Relaxed structures from a DFT study of interstitial H at the prismatic ⟨a⟩ edge dislocation in Ti (P63/mmc)

They can include metastable forms and reference structures, such as a clean host or a free molecule. Learned potentials proposed many of the starting structures, and made any amorphous part.

The defect in the dipole's cell (HTi648), relaxed in PBEsol with the first 420 atoms held:
649
Lattice="39.0903 0 0 1.3669 30.2865 0 0 0 9.1859" pbc="T T T"
Ti 23.411 1.481 0.001
Ti 20.424 1.571 0.001
Ti 17.387 1.731 0.001
Ti 5.351 1.794 0.001
Ti 8.366 1.8 0.001
Ti 11.387 1.804 0.001
Ti 14.396 1.802 0.001
Ti 24.913 3.932 0.001
Ti 27.893 3.876 0.001
Ti 21.937 4.013 0.001
Ti 0.764 4.079 0.001
Ti 18.945 4.115 0.001
Ti 3.854 4.269 0.001
Ti 6.862 4.295 0.001
Ti 9.87 4.295 0.001
Ti 12.877 4.305 0.001
Ti 15.878 4.289 0.001
Ti 26.432 6.398 0.001
Ti 29.382 6.362 0.001
Ti 32.337 6.375 0.001
Ti 35.302 6.436 0.001
Ti 23.477 6.478 0.001
Ti 38.282 6.525 0.001
Ti 2.228 6.642 0.002
Ti 20.506 6.574 0.001
Ti 17.483 6.685 0.001
Ti 5.391 6.898 0.001
Ti 8.375 6.884 0.002
Ti 11.351 6.891 0.001
Ti 14.333 6.92 0.001
Ti 27.943 8.894 0.002
Ti 30.827 8.877 0.002
Ti 33.71 8.913 0.002
Ti 25.071 8.961 0.001
Ti 36.578 9 0.001
Ti 22.211 9.059 0.001
Ti 39.423 9.109 0.001
Ti 19.377 9.171 0.001
Ti 3.113 9.296 0.001
Ti 16.602 9.344 0.001
Ti 5.839 9.607 0.001
Ti 8.523 9.632 0
Ti 11.192 9.638 0.001
Ti 13.875 9.627 0
Ti 29.385 11.42 0.002
Ti 32.224 11.43 0.001
Ti 26.554 11.479 0.002
Ti 35.054 11.508 0.001
Ti 23.729 11.575 0.001
Ti 37.869 11.627 0.001
Ti 20.923 11.703 0.001
Ti 1.561 11.802 0.001
Ti 18.141 11.864 0.001
Ti 4.327 12.024 0.001
Ti 15.372 12.058 0
Ti 7.117 12.158 0
Ti 9.85 12.176 0
Ti 12.583 12.172 0
Ti 27.993 14.013 0.002
Ti 25.189 14.102 0.001
Ti 22.401 14.231 0.001
Ti 19.621 14.385 0.001
Ti 2.85 14.49 0
Ti 16.836 14.532 0
Ti 5.649 14.619 0
Ti 14.035 14.642 0
Ti 8.451 14.713 0
Ti 11.234 14.721 0
Ti 26.632 16.627 0.002
Ti 23.858 16.759 0.001
Ti 21.082 16.904 0.001
Ti 18.288 17.035 0.001
Ti 15.478 17.134 0
Ti 7.008 17.199 0
Ti 12.66 17.216 0
Ti 9.834 17.254 0
Ti 22.557 19.407 0.001
Ti 19.756 19.527 0.001
Ti 16.933 19.626 0.001
Ti 8.393 19.742 0
Ti 14.098 19.705 0
Ti 11.25 19.751 0
Ti 21.252 21.999 0.001
Ti 18.423 22.095 0.001
Ti 9.806 22.24 0
Ti 12.693 22.23 0
Ti 15.567 22.177 0
Ti 23.085 24.453 0.001
Ti 17.145 24.63 0.001
Ti 20.098 24.551 0.001
Ti 8.299 24.703 0.001
Ti 11.252 24.716 0.001
Ti 14.201 24.69 0
Ti 21.702 26.948 0.001
Ti 15.732 27.129 0.001
Ti 18.709 27.059 0.001
Ti 9.754 27.17 0.001
Ti 12.748 27.167 0.001
Ti 23.264 29.322 0.001
Ti 20.234 29.476 0.001
Ti 8.236 29.614 0.001
Ti 11.249 29.623 0.001
Ti 14.257 29.614 0.001
Ti 17.243 29.571 0.001
Ti 21.884 0.766 2.297
Ti 18.854 0.921 2.297
Ti 6.856 1.041 2.298
Ti 9.875 1.048 2.298
Ti 12.889 1.037 2.298
Ti 15.872 0.995 2.297
Ti 26.385 3.129 2.298
Ti 23.403 3.187 2.298
Ti 20.412 3.292 2.297
Ti 2.346 3.454 2.298
Ti 5.339 3.489 2.298
Ti 8.357 3.471 2.298
Ti 11.383 3.473 2.298
Ti 14.395 3.491 2.297
Ti 17.376 3.454 2.297
Ti 24.949 5.619 2.298
Ti 27.9 5.572 2.298
Ti 30.854 5.567 2.298
Ti 33.814 5.604 2.298
Ti 22 5.694 2.297
Ti 36.776 5.669 2.298
Ti 0.678 5.772 2.298
Ti 19.022 5.796 2.297
Ti 3.771 5.925 2.298
Ti 6.843 5.861 2.298
Ti 9.865 5.852 2.298
Ti 12.887 5.869 2.298
Ti 15.95 5.94 2.297
Ti 29.377 8.042 2.298
Ti 23.627 8.146 2.298
Ti 26.494 8.072 2.298
Ti 32.266 8.056 2.298
Ti 35.148 8.111 2.298
Ti 20.787 8.239 2.297
Ti 38.002 8.199 2.298
Ti 1.756 8.311 2.298
Ti 7.156 8.42 2.299
Ti 9.861 8.409 2.297
Ti 12.566 8.43 2.298
Ti 17.958 8.35 2.297
Ti 4.507 8.522 2.297
Ti 15.214 8.545 2.297
Ti 27.948 10.547 2.298
Ti 30.805 10.533 2.298
Ti 25.107 10.613 2.298
Ti 33.66 10.571 2.298
Ti 22.278 10.708 2.297
Ti 36.501 10.655 2.298
Ti 19.467 10.822 2.297
Ti 39.325 10.765 2.298
Ti 3.027 10.933 2.298
Ti 8.491 11.031 2.296
Ti 11.216 11.036 2.297
Ti 16.682 10.976 2.297
Ti 5.783 11.106 2.297
Ti 13.925 11.126 2.296
Ti 29.373 13.038 2.298
Ti 26.55 13.103 2.298
Ti 32.21 13.051 2.298
Ti 23.738 13.198 2.298
Ti 20.94 13.322 2.297
Ti 1.539 13.408 2.297
Ti 18.159 13.468 2.297
Ti 4.312 13.583 2.297
Ti 15.382 13.616 2.296
Ti 7.101 13.678 2.296
Ti 9.845 13.676 2.296
Ti 12.59 13.691 2.296
Ti 25.184 15.696 2.298
Ti 22.398 15.835 2.297
Ti 19.62 15.993 2.297
Ti 16.836 16.133 2.297
Ti 5.642 16.208 2.297
Ti 14.029 16.231 2.296
Ti 8.444 16.283 2.297
Ti 11.225 16.29 2.296
Ti 23.875 18.347 2.297
Ti 21.103 18.517 2.297
Ti 18.306 18.656 2.297
Ti 6.988 18.82 2.297
Ti 12.653 18.835 2.297
Ti 15.484 18.76 2.297
Ti 9.82 18.866 2.297
Ti 22.653 21.05 2.297
Ti 19.839 21.173 2.297
Ti 16.987 21.277 2.297
Ti 8.358 21.395 2.297
Ti 11.242 21.402 2.297
Ti 14.12 21.357 2.297
Ti 21.61 23.662 2.297
Ti 15.668 23.847 2.297
Ti 18.626 23.76 2.297
Ti 9.772 23.919 2.297
Ti 12.721 23.905 2.297
Ti 23.175 26.125 2.297
Ti 20.179 26.227 2.297
Ti 17.201 26.312 2.297
Ti 8.265 26.399 2.297
Ti 11.247 26.414 2.297
Ti 14.226 26.38 2.297
Ti 21.695 28.668 2.297
Ti 6.75 28.849 2.297
Ti 15.731 28.833 2.297
Ti 18.706 28.764 2.297
Ti 9.744 28.885 2.297
Ti 12.745 28.879 2.297
Ti 23.411 1.481 4.594
Ti 20.424 1.571 4.594
Ti 17.387 1.73 4.594
Ti 5.351 1.794 4.594
Ti 8.366 1.8 4.594
Ti 11.387 1.803 4.594
Ti 14.396 1.802 4.594
Ti 24.913 3.932 4.594
Ti 27.893 3.875 4.594
Ti 21.937 4.013 4.594
Ti 0.764 4.079 4.594
Ti 18.945 4.115 4.594
Ti 3.854 4.269 4.594
Ti 6.862 4.295 4.594
Ti 9.87 4.295 4.594
Ti 12.877 4.305 4.594
Ti 15.878 4.289 4.594
Ti 26.432 6.398 4.594
Ti 29.382 6.362 4.594
Ti 32.337 6.375 4.594
Ti 35.302 6.436 4.594
Ti 23.477 6.478 4.594
Ti 38.282 6.525 4.594
Ti 2.228 6.642 4.595
Ti 20.506 6.574 4.594
Ti 17.483 6.685 4.594
Ti 5.39 6.898 4.594
Ti 8.375 6.884 4.595
Ti 11.351 6.89 4.594
Ti 14.332 6.92 4.594
Ti 27.943 8.894 4.594
Ti 30.827 8.877 4.595
Ti 33.71 8.913 4.595
Ti 25.071 8.961 4.594
Ti 36.578 9 4.594
Ti 22.211 9.059 4.594
Ti 39.423 9.109 4.594
Ti 19.377 9.171 4.594
Ti 3.113 9.296 4.594
Ti 16.602 9.344 4.594
Ti 5.839 9.607 4.594
Ti 8.523 9.632 4.593
Ti 11.192 9.638 4.594
Ti 13.875 9.628 4.593
Ti 29.385 11.419 4.595
Ti 32.224 11.43 4.594
Ti 26.554 11.479 4.594
Ti 35.054 11.508 4.594
Ti 23.729 11.575 4.594
Ti 37.869 11.626 4.594
Ti 20.923 11.703 4.594
Ti 1.561 11.802 4.594
Ti 18.142 11.864 4.594
Ti 4.327 12.024 4.593
Ti 15.372 12.058 4.593
Ti 7.117 12.158 4.593
Ti 9.85 12.176 4.593
Ti 12.583 12.172 4.593
Ti 27.993 14.013 4.594
Ti 25.189 14.102 4.594
Ti 22.401 14.23 4.594
Ti 19.621 14.385 4.594
Ti 2.85 14.49 4.593
Ti 16.836 14.532 4.593
Ti 5.649 14.619 4.593
Ti 14.035 14.642 4.593
Ti 8.451 14.714 4.593
Ti 11.234 14.721 4.593
Ti 26.632 16.627 4.595
Ti 23.858 16.759 4.594
Ti 21.082 16.904 4.594
Ti 18.288 17.035 4.594
Ti 15.478 17.134 4.593
Ti 7.008 17.199 4.593
Ti 12.66 17.216 4.593
Ti 9.834 17.254 4.593
Ti 22.557 19.407 4.594
Ti 19.756 19.527 4.594
Ti 16.933 19.626 4.593
Ti 8.393 19.742 4.593
Ti 14.098 19.705 4.593
Ti 11.25 19.751 4.593
Ti 21.252 21.999 4.594
Ti 18.423 22.095 4.593
Ti 9.806 22.24 4.593
Ti 12.693 22.23 4.593
Ti 15.567 22.177 4.593
Ti 23.085 24.453 4.594
Ti 17.145 24.63 4.593
Ti 20.098 24.551 4.594
Ti 8.299 24.703 4.593
Ti 11.252 24.716 4.593
Ti 14.201 24.69 4.593
Ti 21.702 26.948 4.594
Ti 15.732 27.129 4.594
Ti 18.709 27.059 4.594
Ti 9.754 27.17 4.594
Ti 12.748 27.167 4.594
Ti 23.264 29.322 4.594
Ti 20.234 29.476 4.594
Ti 8.236 29.614 4.594
Ti 11.249 29.623 4.594
Ti 14.257 29.615 4.594
Ti 17.243 29.571 4.594
Ti 21.884 0.766 6.89
Ti 18.854 0.92 6.89
Ti 6.856 1.041 6.891
Ti 9.875 1.048 6.891
Ti 12.889 1.037 6.89
Ti 15.872 0.995 6.89
Ti 26.385 3.129 6.891
Ti 23.403 3.187 6.89
Ti 20.412 3.292 6.89
Ti 2.346 3.454 6.891
Ti 5.339 3.489 6.891
Ti 8.357 3.471 6.891
Ti 11.383 3.473 6.891
Ti 14.395 3.491 6.89
Ti 17.376 3.454 6.89
Ti 24.949 5.619 6.891
Ti 27.901 5.572 6.891
Ti 30.854 5.567 6.891
Ti 33.814 5.604 6.891
Ti 22 5.694 6.89
Ti 36.776 5.669 6.891
Ti 0.678 5.773 6.891
Ti 19.022 5.796 6.89
Ti 3.771 5.925 6.891
Ti 6.843 5.861 6.89
Ti 9.865 5.852 6.891
Ti 12.887 5.869 6.891
Ti 15.95 5.94 6.89
Ti 29.377 8.042 6.891
Ti 23.627 8.146 6.891
Ti 26.494 8.072 6.891
Ti 32.266 8.056 6.891
Ti 35.148 8.111 6.891
Ti 20.787 8.239 6.89
Ti 38.002 8.199 6.891
Ti 1.756 8.311 6.891
Ti 7.156 8.42 6.893
Ti 9.861 8.409 6.89
Ti 12.566 8.43 6.89
Ti 17.958 8.35 6.89
Ti 4.507 8.522 6.89
Ti 15.214 8.545 6.89
Ti 27.948 10.547 6.891
Ti 30.805 10.533 6.891
Ti 25.107 10.613 6.891
Ti 33.66 10.571 6.891
Ti 22.278 10.708 6.89
Ti 36.501 10.655 6.891
Ti 19.467 10.822 6.89
Ti 39.325 10.765 6.891
Ti 3.027 10.933 6.891
Ti 8.491 11.031 6.889
Ti 11.216 11.037 6.89
Ti 16.682 10.977 6.89
Ti 5.783 11.106 6.89
Ti 13.925 11.126 6.889
Ti 29.373 13.038 6.891
Ti 26.55 13.103 6.891
Ti 32.21 13.051 6.891
Ti 23.738 13.198 6.891
Ti 20.94 13.322 6.89
Ti 1.539 13.408 6.89
Ti 18.159 13.468 6.89
Ti 4.312 13.583 6.89
Ti 15.382 13.616 6.889
Ti 7.101 13.678 6.889
Ti 9.845 13.676 6.89
Ti 12.59 13.691 6.889
Ti 25.184 15.696 6.891
Ti 22.398 15.835 6.89
Ti 19.62 15.993 6.89
Ti 16.835 16.133 6.89
Ti 5.642 16.209 6.89
Ti 14.029 16.231 6.89
Ti 8.444 16.283 6.89
Ti 11.226 16.29 6.89
Ti 23.875 18.347 6.89
Ti 21.103 18.517 6.89
Ti 18.306 18.656 6.89
Ti 6.988 18.82 6.89
Ti 12.653 18.835 6.89
Ti 15.484 18.76 6.89
Ti 9.82 18.866 6.89
Ti 22.653 21.05 6.89
Ti 19.839 21.173 6.89
Ti 16.987 21.277 6.89
Ti 8.358 21.395 6.89
Ti 11.242 21.402 6.89
Ti 14.12 21.357 6.89
Ti 21.61 23.662 6.89
Ti 15.668 23.847 6.89
Ti 18.626 23.76 6.89
Ti 9.772 23.919 6.89
Ti 12.721 23.905 6.89
Ti 23.175 26.124 6.89
Ti 20.179 26.227 6.89
Ti 17.201 26.312 6.89
Ti 8.265 26.399 6.89
Ti 11.247 26.414 6.89
Ti 14.226 26.38 6.89
Ti 21.695 28.668 6.89
Ti 6.75 28.849 6.89
Ti 15.731 28.832 6.89
Ti 18.706 28.764 6.89
Ti 9.744 28.885 6.89
Ti 12.745 28.879 6.89
Ti 26.389 1.42 0.001
Ti 29.382 1.392 0
Ti 32.388 1.405 0
Ti 35.374 1.461 -0.001
Ti 38.377 1.55 0
Ti 2.349 1.721 0.001
Ti 30.876 3.866 0
Ti 33.862 3.908 0.002
Ti 36.849 3.978 0.001
Ti 30.789 13.971 0.002
Ti 33.586 14.031 0.001
Ti 36.386 14.141 0.001
Ti 39.161 14.312 0.001
Ti 29.412 16.57 0.002
Ti 32.145 16.573 0.001
Ti 34.925 16.651 0.002
Ti 37.692 16.82 -0.001
Ti 1.383 16.985 0
Ti 4.191 17.101 0
Ti 28.068 19.147 0.003
Ti 30.771 19.233 0.002
Ti 33.473 19.152 0
Ti 25.328 19.26 0.001
Ti 38.99 19.466 0
Ti 2.714 19.583 -0.001
Ti 5.547 19.678 0
Ti 26.778 21.732 0
Ti 24.061 21.887 0.001
Ti 32.106 21.862 0.009
Ti 4.051 22.138 0
Ti 6.92 22.209 0
Ti 26.192 24.338 0
Ti 29.235 24.414 0.001
Ti 5.345 24.656 -0.001
Ti 24.736 26.792 0.001
Ti 27.724 26.784 0
Ti 3.775 27.076 -0.001
Ti 6.764 27.139 0
Ti 29.24 29.229 0
Ti 35.274 29.241 0.001
Ti 26.245 29.259 0.001
Ti 2.237 29.482 0
Ti 5.241 29.573 0
H 35.254 24.219 1.894
Ti 24.876 0.684 2.297
Ti 27.872 0.657 2.297
Ti 30.885 0.663 2.296
Ti 33.9 0.687 2.296
Ti 36.904 0.768 2.296
Ti 0.869 0.936 2.297
Ti 3.864 1.004 2.297
Ti 29.377 3.108 2.297
Ti 32.376 3.125 2.297
Ti 35.371 3.177 2.297
Ti 38.373 3.282 2.297
Ti 35.033 13.134 2.297
Ti 37.845 13.246 2.297
Ti 30.782 15.541 2.298
Ti 27.981 15.595 2.298
Ti 33.584 15.614 2.297
Ti 36.384 15.734 2.297
Ti 39.161 15.912 2.296
Ti 2.843 16.089 2.296
Ti 29.41 18.084 2.298
Ti 32.139 18.088 2.298
Ti 26.639 18.168 2.298
Ti 34.916 18.195 2.298
Ti 37.671 18.411 2.297
Ti 1.355 18.602 2.297
Ti 4.162 18.728 2.296
Ti 28.113 20.617 2.298
Ti 30.773 20.641 2.296
Ti 33.429 20.61 2.303
Ti 25.405 20.859 2.297
Ti 36.138 20.902 2.293
Ti 38.887 21.125 2.292
Ti 2.626 21.235 2.295
Ti 5.485 21.333 2.296
Ti 27.776 23.343 2.298
Ti 33.642 23.3 2.314
Ti 30.737 23.388 2.3
Ti 24.646 23.552 2.298
Ti 36.956 23.589 2.313
Ti 39.977 23.709 2.296
Ti 3.858 23.812 2.296
Ti 6.818 23.885 2.297
Ti 26.244 25.972 2.297
Ti 29.246 25.975 2.297
Ti 32.254 25.98 2.294
Ti 35.268 26.043 2.319
Ti 38.4 26.165 2.296
Ti 2.294 26.267 2.296
Ti 5.281 26.346 2.296
Ti 24.735 28.515 2.297
Ti 27.731 28.469 2.297
Ti 30.75 28.475 2.296
Ti 33.759 28.494 2.294
Ti 36.801 28.531 2.295
Ti 39.854 28.697 2.296
Ti 3.764 28.788 2.296
Ti 26.388 1.42 4.594
Ti 29.382 1.391 4.593
Ti 32.387 1.405 4.592
Ti 35.376 1.461 4.593
Ti 38.376 1.55 4.594
Ti 2.349 1.721 4.594
Ti 30.876 3.866 4.594
Ti 33.862 3.908 4.593
Ti 36.849 3.979 4.594
Ti 30.789 13.97 4.594
Ti 33.586 14.031 4.594
Ti 36.386 14.14 4.594
Ti 39.161 14.313 4.593
Ti 29.411 16.569 4.594
Ti 32.144 16.572 4.594
Ti 34.925 16.651 4.595
Ti 37.693 16.821 4.594
Ti 1.383 16.985 4.593
Ti 4.191 17.101 4.593
Ti 28.067 19.147 4.594
Ti 33.474 19.15 4.6
Ti 30.771 19.23 4.591
Ti 25.328 19.26 4.595
Ti 36.207 19.306 4.596
Ti 38.987 19.47 4.59
Ti 2.715 19.583 4.593
Ti 5.546 19.678 4.593
Ti 26.777 21.732 4.591
Ti 34.744 21.753 4.577
Ti 24.06 21.887 4.593
Ti 29.416 21.852 4.595
Ti 32.102 21.858 4.592
Ti 37.473 21.928 4.598
Ti 1.208 22.04 4.59
Ti 4.05 22.139 4.591
Ti 6.92 22.209 4.593
Ti 26.191 24.338 4.595
Ti 29.234 24.414 4.595
Ti 32.264 24.418 4.592
Ti 35.321 24.351 4.642
Ti 38.491 24.475 4.592
Ti 2.386 24.582 4.594
Ti 5.345 24.656 4.593
Ti 24.736 26.792 4.594
Ti 27.724 26.784 4.594
Ti 30.752 26.803 4.594
Ti 33.775 26.798 4.592
Ti 36.804 26.78 4.594
Ti 39.862 26.967 4.595
Ti 3.775 27.076 4.593
Ti 6.764 27.139 4.594
Ti 29.24 29.229 4.593
Ti 32.26 29.233 4.593
Ti 35.275 29.237 4.582
Ti 26.245 29.259 4.594
Ti 38.271 29.313 4.594
Ti 2.237 29.482 4.594
Ti 5.241 29.573 4.593
Ti 24.876 0.684 6.89
Ti 27.873 0.657 6.89
Ti 30.888 0.664 6.89
Ti 33.899 0.68 6.887
Ti 36.902 0.769 6.89
Ti 0.869 0.936 6.89
Ti 3.864 1.004 6.89
Ti 29.377 3.107 6.89
Ti 32.379 3.124 6.89
Ti 35.368 3.177 6.89
Ti 38.373 3.282 6.89
Ti 35.033 13.135 6.891
Ti 37.845 13.246 6.89
Ti 30.781 15.541 6.891
Ti 27.981 15.594 6.891
Ti 33.585 15.614 6.89
Ti 36.383 15.736 6.89
Ti 39.161 15.911 6.89
Ti 2.843 16.089 6.889
Ti 29.41 18.082 6.891
Ti 32.137 18.09 6.891
Ti 26.639 18.167 6.891
Ti 34.912 18.194 6.892
Ti 37.673 18.414 6.889
Ti 1.353 18.6 6.889
Ti 4.162 18.727 6.889
Ti 28.109 20.612 6.892
Ti 30.765 20.63 6.888
Ti 33.422 20.621 6.894
Ti 25.405 20.862 6.89
Ti 36.124 20.921 6.882
Ti 38.887 21.115 6.887
Ti 2.626 21.236 6.887
Ti 5.484 21.334 6.889
Ti 27.782 23.339 6.891
Ti 30.755 23.388 6.89
Ti 33.734 23.351 6.888
Ti 24.644 23.552 6.891
Ti 36.894 23.618 6.897
Ti 39.956 23.71 6.886
Ti 3.855 23.809 6.889
Ti 6.818 23.885 6.889
Ti 26.245 25.972 6.89
Ti 29.248 25.972 6.891
Ti 32.27 25.979 6.887
Ti 35.269 26.017 6.889
Ti 38.38 26.162 6.89
Ti 2.293 26.266 6.89
Ti 5.28 26.345 6.889
Ti 24.735 28.515 6.89
Ti 27.733 28.468 6.89
Ti 30.752 28.477 6.889
Ti 33.768 28.489 6.887
Ti 36.791 28.527 6.889
Ti 39.852 28.698 6.889
Ti 3.763 28.788 6.889
Ti 36.208 19.307 9.18
Ti 34.746 21.749 9.159
Ti 29.419 21.854 9.182
Ti 37.473 21.924 9.174
Ti 1.212 22.041 9.18
Ti 35.302 24.348 9.151
Ti 32.255 24.418 9.176
Ti 38.501 24.466 9.18
Ti 2.385 24.581 9.183
Ti 30.753 26.804 9.182
Ti 33.778 26.797 9.181
Ti 36.794 26.772 9.185
Ti 39.862 26.968 9.183
Ti 32.26 29.233 9.184
Ti 38.27 29.309 9.184
